Relaxed structures from a DFT study of Mn on Al's site at the antiphase boundary on (110) in RhAl (Pm-3m)

They can include metastable forms and reference structures, such as a clean host or a free molecule. Learned potentials proposed many of the starting structures, and made any amorphous part.

A guest at one site (Al65MnRh66, net moment 4.8 μB), relaxed in r2SCAN:
132
Lattice="0 8.4251 0 -8.9361 0 0 -1.4894 0.828 23.3657" pbc="T T T"
Rh -8.933 1.67 0.927
Rh -5.955 1.67 0.926
Rh -2.976 1.668 0.921
Al -7.444 3.772 0.924
Al -4.468 3.772 0.925
Al -1.484 3.772 0.925
Rh -8.933 5.875 0.927
Rh -5.955 5.875 0.926
Rh -2.976 5.877 0.921
Al -7.444 7.984 0.926
Al -4.463 7.984 0.926
Al -1.489 7.984 0.926
Al -7.444 1.665 3.035
Al -4.467 1.665 3.034
Al -1.486 1.665 3.034
Rh -8.934 3.772 3.023
Rh -5.955 3.772 3.023
Rh -2.977 3.772 3.02
Al -7.444 5.876 3.035
Al -4.467 5.877 3.034
Al -1.486 5.877 3.034
Rh -8.934 7.984 3.022
Rh -5.955 7.984 3.021
Rh -2.976 7.984 3.019
Rh -8.935 1.662 5.117
Rh -5.956 1.662 5.117
Rh -2.977 1.662 5.115
Al -7.445 3.767 5.145
Al -4.466 3.767 5.144
Al -1.487 3.767 5.144
Rh -8.935 5.875 5.117
Rh -5.956 5.875 5.117
Rh -2.977 5.875 5.115
Al -7.444 7.979 5.145
Al -4.466 7.979 5.144
Al -1.487 7.979 5.144
Rh -8.934 3.756 7.2
Rh -5.955 3.756 7.2
Rh -2.977 3.756 7.2
Rh -8.934 7.969 7.2
Rh -5.955 7.969 7.2
Rh -2.977 7.969 7.2
Al -7.444 1.649 7.271
Al -4.465 1.649 7.271
Al -1.487 1.649 7.271
Al -7.444 5.861 7.271
Al -4.465 5.861 7.271
Al -1.487 5.861 7.271
Rh -8.932 1.575 9.302
Rh -5.953 1.575 9.303
Rh -2.975 1.575 9.302
Rh -8.932 5.787 9.302
Rh -5.953 5.788 9.303
Rh -2.975 5.787 9.303
Al -7.445 3.698 9.386
Al -4.466 3.698 9.387
Al -1.487 3.698 9.386
Al -7.444 7.91 9.386
Al -4.466 7.91 9.387
Al -1.487 7.91 9.387
Al -8.933 0.462 11.606
Al -5.954 0.462 11.606
Al -2.975 0.462 11.607
Al -8.932 4.675 11.606
Al -5.954 4.675 11.607
Al -2.975 4.675 11.607
Rh -7.445 2.584 11.689
Rh -4.466 2.584 11.69
Rh -1.488 2.584 11.688
Rh -7.444 6.797 11.689
Rh -4.466 6.797 11.69
Rh -1.487 6.797 11.689
Al -8.933 2.511 13.721
Al -5.955 2.511 13.722
Al -2.975 2.511 13.722
Al -8.933 6.723 13.721
Al -5.955 6.723 13.722
Al -2.975 6.723 13.722
Rh -7.443 4.616 13.788
Rh -4.464 4.616 13.792
Rh -1.485 4.616 13.789
Rh -7.443 8.829 13.79
Rh -4.464 8.829 13.793
Rh -1.486 8.829 13.791
Al -8.932 4.606 15.85
Al -5.956 4.606 15.848
Al -2.972 4.606 15.848
Al -8.932 8.818 15.848
Al -5.952 8.819 15.848
Al -2.977 8.818 15.848
Rh -7.443 2.501 15.872
Rh -4.464 2.499 15.877
Rh -1.484 2.501 15.872
Rh -7.443 6.707 15.872
Rh -4.464 6.709 15.877
Rh -1.484 6.707 15.872
Rh -7.422 8.813 17.944
Rh -1.506 8.814 17.946
Al -8.932 2.483 17.972
Al -5.954 2.496 17.96
Al -2.974 2.496 17.96
Rh -7.444 4.601 17.966
Rh -4.464 4.601 17.973
Rh -1.485 4.601 17.966
Al -8.932 6.721 17.972
Al -5.954 6.708 17.96
Al -2.974 6.708 17.96
Rh -4.464 8.813 17.978
Rh -7.424 2.523 20.076
Rh -4.465 2.493 20.077
Rh -1.506 2.523 20.077
Al -8.933 4.6 20.072
Al -5.95 4.601 20.072
Al -2.98 4.601 20.072
Rh -7.424 6.677 20.076
Rh -4.465 6.707 20.077
Rh -1.506 6.677 20.077
Mn -8.933 8.813 20.074
Al -5.973 8.813 20.072
Al -2.957 8.813 20.073
Al -8.933 2.481 22.169
Al -5.955 2.495 22.182
Al -2.975 2.495 22.182
Rh -7.445 4.6 22.191
Rh -4.465 4.6 22.185
Rh -1.485 4.6 22.192
Al -8.933 6.719 22.169
Al -5.955 6.706 22.182
Al -2.975 6.706 22.182
Rh -7.424 8.813 22.212
Rh -4.465 8.813 22.18
Rh -1.507 8.813 22.213

A guest at one site (Al65MnRh66, net moment 4.4 μB), relaxed in r2SCAN:
132
Lattice="0 8.4251 0 -8.9361 0 0 -1.4894 0.828 23.3657" pbc="T T T"
Rh -8.933 1.667 0.917
Rh -5.955 1.667 0.918
Rh -2.976 1.666 0.917
Al -7.444 3.773 0.921
Al -4.465 3.773 0.921
Al -1.486 3.773 0.921
Rh -8.933 5.879 0.917
Rh -5.954 5.879 0.918
Rh -2.976 5.879 0.918
Al -7.444 7.985 0.922
Al -4.465 7.985 0.922
Al -1.486 7.985 0.922
Al -7.444 1.666 3.031
Al -4.465 1.666 3.03
Al -1.487 1.666 3.031
Rh -8.933 3.774 3.015
Rh -5.955 3.774 3.016
Rh -2.976 3.774 3.015
Al -7.444 5.879 3.031
Al -4.465 5.879 3.031
Al -1.486 5.879 3.031
Rh -8.933 7.986 3.016
Rh -5.955 7.986 3.016
Rh -2.976 7.986 3.016
Rh -8.934 1.666 5.11
Rh -5.954 1.666 5.111
Rh -2.978 1.666 5.111
Al -7.444 3.77 5.14
Al -4.465 3.77 5.14
Al -1.487 3.77 5.14
Rh -8.934 5.877 5.112
Rh -5.955 5.878 5.112
Rh -2.977 5.879 5.112
Al -7.444 7.982 5.142
Al -4.465 7.983 5.144
Al -1.487 7.982 5.142
Rh -8.933 3.763 7.193
Rh -5.954 3.761 7.196
Rh -2.977 3.761 7.196
Rh -8.934 7.973 7.193
Rh -5.955 7.974 7.2
Rh -2.976 7.974 7.2
Al -7.439 1.654 7.259
Al -4.465 1.653 7.275
Al -1.491 1.654 7.26
Al -7.444 5.867 7.27
Al -4.465 5.868 7.266
Al -1.485 5.867 7.27
Rh -8.932 1.604 9.263
Rh -5.962 1.582 9.305
Rh -2.965 1.581 9.306
Rh -8.932 5.797 9.301
Rh -5.947 5.792 9.297
Rh -2.981 5.792 9.297
Al -7.44 3.713 9.382
Al -4.466 3.697 9.386
Al -1.491 3.713 9.381
Al -7.444 7.914 9.391
Al -4.466 7.921 9.392
Al -1.487 7.914 9.392
Mn -8.934 0.446 11.567
Al -5.973 0.46 11.614
Al -2.956 0.459 11.614
Al -8.933 4.674 11.611
Al -5.942 4.672 11.609
Al -2.988 4.672 11.609
Rh -7.432 2.607 11.684
Rh -4.467 2.577 11.692
Rh -1.499 2.607 11.683
Rh -7.423 6.761 11.694
Rh -4.467 6.801 11.693
Rh -1.51 6.761 11.695
Al -8.934 2.491 13.709
Al -5.956 2.508 13.726
Al -2.975 2.508 13.726
Al -8.934 6.732 13.715
Al -5.954 6.718 13.73
Al -2.977 6.718 13.73
Rh -7.445 4.611 13.802
Rh -4.465 4.611 13.799
Rh -1.485 4.611 13.803
Rh -7.432 8.823 13.813
Rh -4.465 8.826 13.797
Rh -1.499 8.823 13.814
Rh -7.444 2.496 15.885
Rh -4.464 2.495 15.884
Rh -1.485 2.496 15.886
Al -8.933 4.601 15.852
Al -5.957 4.602 15.855
Al -2.973 4.601 15.855
Rh -7.444 6.702 15.889
Rh -4.464 6.705 15.884
Rh -1.485 6.702 15.889
Al -8.933 8.814 15.853
Al -5.954 8.814 15.855
Al -2.976 8.814 15.855
Al -8.933 2.493 17.964
Al -5.955 2.493 17.963
Al -2.974 2.493 17.963
Rh -7.443 4.597 17.983
Rh -4.465 4.598 17.98
Rh -1.486 4.597 17.983
Al -8.933 6.704 17.965
Al -5.955 6.705 17.964
Al -2.975 6.705 17.964
Rh -7.443 8.81 17.981
Rh -4.465 8.81 17.98
Rh -1.486 8.81 17.981
Rh -7.443 2.491 20.079
Rh -4.465 2.492 20.078
Rh -1.486 2.491 20.079
Al -8.933 4.598 20.074
Al -5.954 4.598 20.074
Al -2.976 4.598 20.074
Rh -7.444 6.704 20.079
Rh -4.465 6.705 20.078
Rh -1.486 6.705 20.079
Al -8.933 8.811 20.074
Al -5.954 8.811 20.074
Al -2.975 8.811 20.074
Al -8.933 2.493 22.18
Al -5.954 2.493 22.18
Al -2.976 2.493 22.18
Rh -7.444 4.599 22.181
Rh -4.465 4.599 22.181
Rh -1.486 4.6 22.181
Al -8.933 6.706 22.181
Al -5.954 6.706 22.181
Al -2.976 6.706 22.18
Rh -7.444 8.812 22.181
Rh -4.465 8.812 22.181
Rh -1.486 8.812 22.181

A guest at one site (Al65MnRh66, net moment 4.5 μB), relaxed in r2SCAN:
132
Lattice="0 8.4251 0 -8.9361 0 0 -1.4894 0.828 23.3657" pbc="T T T"
Rh -8.933 1.667 0.918
Rh -5.954 1.667 0.918
Rh -2.976 1.667 0.918
Al -7.444 3.773 0.922
Al -4.465 3.772 0.922
Al -1.487 3.773 0.922
Rh -8.933 5.879 0.918
Rh -5.955 5.879 0.919
Rh -2.976 5.879 0.918
Al -7.444 7.985 0.922
Al -4.465 7.985 0.922
Al -1.487 7.985 0.922
Al -7.444 1.666 3.032
Al -4.466 1.666 3.032
Al -1.487 1.666 3.032
Rh -8.934 3.773 3.016
Rh -5.955 3.773 3.016
Rh -2.976 3.773 3.016
Al -7.444 5.878 3.032
Al -4.466 5.878 3.032
Al -1.487 5.878 3.032
Rh -8.934 7.986 3.016
Rh -5.955 7.986 3.017
Rh -2.976 7.985 3.017
Rh -8.934 1.664 5.112
Rh -5.955 1.664 5.112
Rh -2.977 1.664 5.112
Al -7.444 3.769 5.142
Al -4.466 3.769 5.14
Al -1.487 3.769 5.141
Rh -8.934 5.877 5.113
Rh -5.955 5.877 5.112
Rh -2.976 5.877 5.112
Al -7.444 7.981 5.142
Al -4.466 7.981 5.142
Al -1.487 7.981 5.142
Rh -8.934 3.758 7.196
Rh -5.954 3.758 7.196
Rh -2.977 3.758 7.196
Rh -8.934 7.971 7.198
Rh -5.955 7.971 7.197
Rh -2.976 7.971 7.197
Al -7.444 1.651 7.269
Al -4.465 1.651 7.267
Al -1.486 1.651 7.268
Al -7.444 5.864 7.27
Al -4.465 5.864 7.267
Al -1.485 5.864 7.27
Rh -8.933 1.577 9.3
Rh -5.954 1.575 9.299
Rh -2.973 1.576 9.299
Rh -8.932 5.785 9.304
Rh -5.951 5.79 9.299
Rh -2.976 5.79 9.298
Al -7.441 3.702 9.379
Al -4.466 3.696 9.386
Al -1.489 3.702 9.38
Al -7.447 7.912 9.388
Al -4.466 7.913 9.384
Al -1.484 7.912 9.389
Al -8.933 0.472 11.623
Al -5.953 0.46 11.606
Al -2.977 0.46 11.606
Al -8.933 4.665 11.618
Al -5.951 4.677 11.604
Al -2.978 4.676 11.604
Rh -7.425 2.586 11.66
Rh -4.467 2.584 11.694
Rh -1.505 2.585 11.662
Rh -7.444 6.795 11.682
Rh -4.466 6.797 11.688
Rh -1.489 6.795 11.682
Mn -8.933 2.512 13.73
Al -5.97 2.508 13.725
Al -2.961 2.508 13.725
Al -8.934 6.722 13.723
Al -5.95 6.721 13.725
Al -2.98 6.721 13.725
Rh -7.427 4.636 13.787
Rh -4.465 4.614 13.795
Rh -1.503 4.637 13.788
Rh -7.426 8.802 13.792
Rh -4.465 8.828 13.795
Rh -1.504 8.802 13.793
Al -8.933 4.59 15.839
Al -8.933 8.829 15.84
Rh -7.425 2.495 15.903
Rh -4.464 2.496 15.883
Rh -1.504 2.495 15.905
Al -5.955 4.604 15.853
Al -2.974 4.604 15.853
Rh -7.445 6.707 15.889
Rh -4.464 6.708 15.885
Rh -1.484 6.707 15.89
Al -5.954 8.815 15.854
Al -2.975 8.815 15.854
Al -8.933 2.494 17.962
Al -5.952 2.494 17.966
Al -2.977 2.494 17.966
Rh -7.444 4.602 17.985
Rh -4.465 4.601 17.981
Rh -1.486 4.602 17.986
Al -8.933 6.706 17.963
Al -5.956 6.706 17.965
Al -2.973 6.706 17.965
Rh -7.444 8.808 17.985
Rh -4.465 8.81 17.981
Rh -1.485 8.808 17.986
Rh -7.444 2.493 20.08
Rh -4.465 2.493 20.079
Rh -1.486 2.493 20.081
Al -8.933 4.6 20.075
Al -5.955 4.6 20.074
Al -2.975 4.6 20.074
Rh -7.444 6.705 20.083
Rh -4.465 6.705 20.079
Rh -1.486 6.705 20.083
Al -8.933 8.812 20.075
Al -5.955 8.812 20.074
Al -2.975 8.812 20.074
Al -8.933 2.494 22.182
Al -5.955 2.494 22.181
Al -2.976 2.494 22.181
Rh -7.444 4.6 22.182
Rh -4.465 4.6 22.181
Rh -1.486 4.6 22.182
Al -8.933 6.706 22.182
Al -5.954 6.706 22.181
Al -2.976 6.706 22.181
Rh -7.444 8.813 22.182
Rh -4.465 8.813 22.181
Rh -1.486 8.813 22.182

A guest at one site (Al65MnRh66, net moment 4.7 μB), relaxed in r2SCAN:
132
Lattice="0 8.4251 0 -8.9361 0 0 -1.4894 0.828 23.3657" pbc="T T T"
Rh -8.933 1.666 0.92
Rh -5.955 1.666 0.92
Rh -2.976 1.666 0.919
Al -7.444 3.772 0.924
Al -4.465 3.772 0.923
Al -1.487 3.772 0.923
Rh -8.934 5.879 0.92
Rh -5.955 5.879 0.92
Rh -2.976 5.879 0.919
Al -7.444 7.985 0.924
Al -4.466 7.985 0.923
Al -1.486 7.985 0.923
Al -7.444 1.665 3.033
Al -4.466 1.665 3.033
Al -1.487 1.665 3.032
Rh -8.934 3.772 3.018
Rh -5.955 3.772 3.018
Rh -2.976 3.772 3.018
Al -7.444 5.877 3.033
Al -4.466 5.877 3.033
Al -1.487 5.877 3.033
Rh -8.934 7.984 3.018
Rh -5.955 7.984 3.018
Rh -2.976 7.984 3.018
Rh -8.934 1.663 5.113
Rh -5.956 1.662 5.114
Rh -2.977 1.662 5.113
Al -7.445 3.767 5.142
Al -4.466 3.767 5.142
Al -1.487 3.767 5.142
Rh -8.934 5.875 5.113
Rh -5.956 5.875 5.114
Rh -2.977 5.875 5.113
Al -7.445 7.98 5.142
Al -4.466 7.979 5.142
Al -1.487 7.979 5.142
Rh -8.934 3.756 7.197
Rh -5.955 3.756 7.198
Rh -2.977 3.756 7.198
Rh -8.934 7.969 7.197
Rh -5.955 7.969 7.198
Rh -2.977 7.969 7.198
Al -7.444 1.649 7.27
Al -4.465 1.649 7.269
Al -1.486 1.649 7.269
Al -7.444 5.862 7.269
Al -4.465 5.862 7.268
Al -1.486 5.862 7.269
Rh -8.932 1.575 9.3
Rh -5.952 1.575 9.301
Rh -2.975 1.575 9.3
Rh -8.933 5.788 9.299
Rh -5.952 5.787 9.299
Rh -2.976 5.787 9.299
Al -7.446 3.698 9.385
Al -4.466 3.697 9.385
Al -1.486 3.698 9.386
Al -7.445 7.91 9.385
Al -4.466 7.91 9.386
Al -1.487 7.91 9.385
Al -8.932 0.461 11.604
Al -5.953 0.462 11.606
Al -2.976 0.462 11.606
Al -8.932 4.675 11.608
Al -5.956 4.674 11.605
Al -2.973 4.674 11.605
Rh -7.446 2.587 11.684
Rh -4.466 2.585 11.687
Rh -1.485 2.587 11.685
Rh -7.446 6.793 11.683
Rh -4.466 6.796 11.689
Rh -1.486 6.793 11.683
Al -8.933 2.499 13.733
Al -5.954 2.512 13.721
Al -2.976 2.512 13.721
Al -8.933 6.737 13.733
Al -5.955 6.722 13.722
Al -2.975 6.722 13.722
Rh -7.444 4.617 13.783
Rh -4.464 4.616 13.79
Rh -1.485 4.617 13.784
Rh -7.423 8.83 13.762
Rh -4.464 8.828 13.795
Rh -1.505 8.83 13.763
Rh -7.424 2.525 15.877
Rh -4.464 2.497 15.881
Rh -1.504 2.525 15.878
Al -8.933 4.606 15.851
Al -5.95 4.606 15.851
Al -2.979 4.606 15.851
Rh -7.424 6.683 15.878
Rh -4.464 6.711 15.881
Rh -1.504 6.683 15.879
Mn -8.932 8.818 15.86
Al -5.972 8.818 15.852
Al -2.957 8.818 15.852
Al -8.933 2.482 17.95
Al -5.955 2.496 17.963
Al -2.974 2.496 17.964
Rh -7.444 4.601 17.988
Rh -4.464 4.6 17.982
Rh -1.485 4.601 17.988
Al -8.933 6.72 17.951
Al -5.954 6.707 17.964
Al -2.974 6.707 17.964
Rh -7.423 8.813 18.009
Rh -4.464 8.813 17.978
Rh -1.506 8.813 18.009
Rh -7.444 2.497 20.085
Rh -4.465 2.495 20.08
Rh -1.485 2.497 20.085
Al -8.933 4.6 20.074
Al -5.956 4.6 20.075
Al -2.973 4.6 20.076
Rh -7.444 6.703 20.085
Rh -4.465 6.704 20.08
Rh -1.486 6.703 20.085
Al -8.933 8.813 20.076
Al -5.952 8.813 20.077
Al -2.978 8.813 20.077
Al -8.933 2.494 22.182
Al -5.955 2.494 22.181
Al -2.975 2.494 22.181
Rh -7.444 4.6 22.186
Rh -4.465 4.6 22.183
Rh -1.486 4.6 22.186
Al -8.933 6.706 22.182
Al -5.955 6.706 22.181
Al -2.975 6.706 22.181
Rh -7.444 8.813 22.184
Rh -4.465 8.813 22.182
Rh -1.486 8.813 22.185

A guest at one site (Al65MnRh66, net moment 4.8 μB), relaxed in r2SCAN:
132
Lattice="0 8.4251 0 -8.9361 0 0 -1.4894 0.828 23.3657" pbc="T T T"
Rh -5.935 1.666 0.95
Rh -2.976 1.666 0.917
Al -7.444 3.759 0.911
Al -4.466 3.772 0.924
Al -1.486 3.772 0.924
Rh -8.932 5.879 0.93
Rh -5.956 5.879 0.929
Rh -2.976 5.879 0.923
Al -7.444 7.997 0.911
Al -4.466 7.984 0.924
Al -1.486 7.984 0.924
Rh -8.954 1.666 0.951
Al -7.445 1.664 3.036
Al -4.464 1.664 3.036
Al -1.489 1.664 3.036
Rh -8.933 3.775 3.026
Rh -5.956 3.775 3.025
Rh -2.976 3.773 3.02
Al -7.444 5.877 3.034
Al -4.468 5.877 3.036
Al -1.485 5.877 3.036
Rh -8.933 7.981 3.026
Rh -5.956 7.981 3.025
Rh -2.977 7.982 3.02
Rh -8.934 1.662 5.119
Rh -5.956 1.662 5.118
Rh -2.977 1.662 5.116
Al -7.445 3.767 5.145
Al -4.467 3.767 5.144
Al -1.487 3.767 5.144
Rh -8.935 5.875 5.121
Rh -5.956 5.875 5.12
Rh -2.977 5.875 5.117
Al -7.445 7.979 5.145
Al -4.467 7.979 5.144
Al -1.487 7.979 5.144
Rh -8.934 3.756 7.202
Rh -5.955 3.756 7.202
Rh -2.977 3.756 7.201
Rh -8.934 7.969 7.202
Rh -5.955 7.969 7.202
Rh -2.977 7.969 7.201
Al -7.444 1.649 7.273
Al -4.466 1.649 7.272
Al -1.487 1.649 7.272
Al -7.444 5.861 7.273
Al -4.465 5.861 7.272
Al -1.487 5.861 7.272
Rh -8.932 1.575 9.304
Rh -5.953 1.575 9.304
Rh -2.975 1.575 9.304
Rh -8.932 5.788 9.304
Rh -5.953 5.788 9.304
Rh -2.975 5.788 9.304
Al -7.444 3.698 9.387
Al -4.466 3.698 9.387
Al -1.487 3.698 9.387
Al -7.444 7.91 9.387
Al -4.466 7.91 9.387
Al -1.487 7.91 9.387
Al -8.932 0.462 11.607
Al -5.954 0.462 11.607
Al -2.975 0.462 11.607
Al -8.932 4.675 11.607
Al -5.954 4.675 11.607
Al -2.975 4.675 11.607
Rh -7.445 2.585 11.69
Rh -4.466 2.585 11.691
Rh -1.488 2.585 11.69
Rh -7.445 6.797 11.69
Rh -4.466 6.797 11.691
Rh -1.488 6.797 11.69
Al -8.933 2.511 13.722
Al -5.954 2.511 13.722
Al -2.975 2.511 13.722
Al -8.933 6.723 13.722
Al -5.954 6.723 13.722
Al -2.975 6.723 13.722
Rh -7.443 4.616 13.792
Rh -4.464 4.616 13.794
Rh -1.485 4.616 13.792
Rh -7.443 8.829 13.792
Rh -4.464 8.829 13.794
Rh -1.485 8.829 13.792
Al -8.932 4.606 15.849
Al -8.932 8.818 15.849
Rh -7.443 2.498 15.876
Rh -4.464 2.498 15.878
Rh -1.485 2.498 15.876
Al -5.954 4.606 15.85
Al -2.974 4.606 15.85
Rh -7.442 6.71 15.874
Rh -4.464 6.71 15.878
Rh -1.485 6.71 15.874
Al -5.954 8.818 15.85
Al -2.974 8.818 15.85
Al -8.932 2.495 17.958
Al -5.952 2.496 17.958
Al -2.977 2.496 17.958
Rh -7.444 4.604 17.969
Rh -4.464 4.602 17.974
Rh -1.485 4.604 17.969
Al -8.932 6.708 17.96
Al -5.956 6.708 17.959
Al -2.973 6.708 17.959
Rh -7.444 8.81 17.969
Rh -4.464 8.812 17.974
Rh -1.485 8.81 17.969
Rh -7.423 2.494 20.043
Rh -1.506 2.494 20.045
Rh -4.465 2.494 20.077
Al -8.933 4.587 20.083
Al -5.955 4.601 20.07
Al -2.975 4.601 20.07
Rh -7.445 6.706 20.065
Rh -4.465 6.706 20.072
Rh -1.485 6.706 20.065
Al -8.933 8.826 20.083
Al -5.955 8.812 20.07
Al -2.975 8.812 20.071
Mn -8.933 2.494 22.18
Al -5.974 2.494 22.18
Al -2.957 2.494 22.18
Rh -7.424 4.631 22.18
Rh -4.465 4.599 22.18
Rh -1.506 4.631 22.18
Al -8.933 6.706 22.18
Al -5.95 6.706 22.18
Al -2.98 6.706 22.18
Rh -7.424 8.782 22.18
Rh -4.465 8.814 22.18
Rh -1.506 8.782 22.18
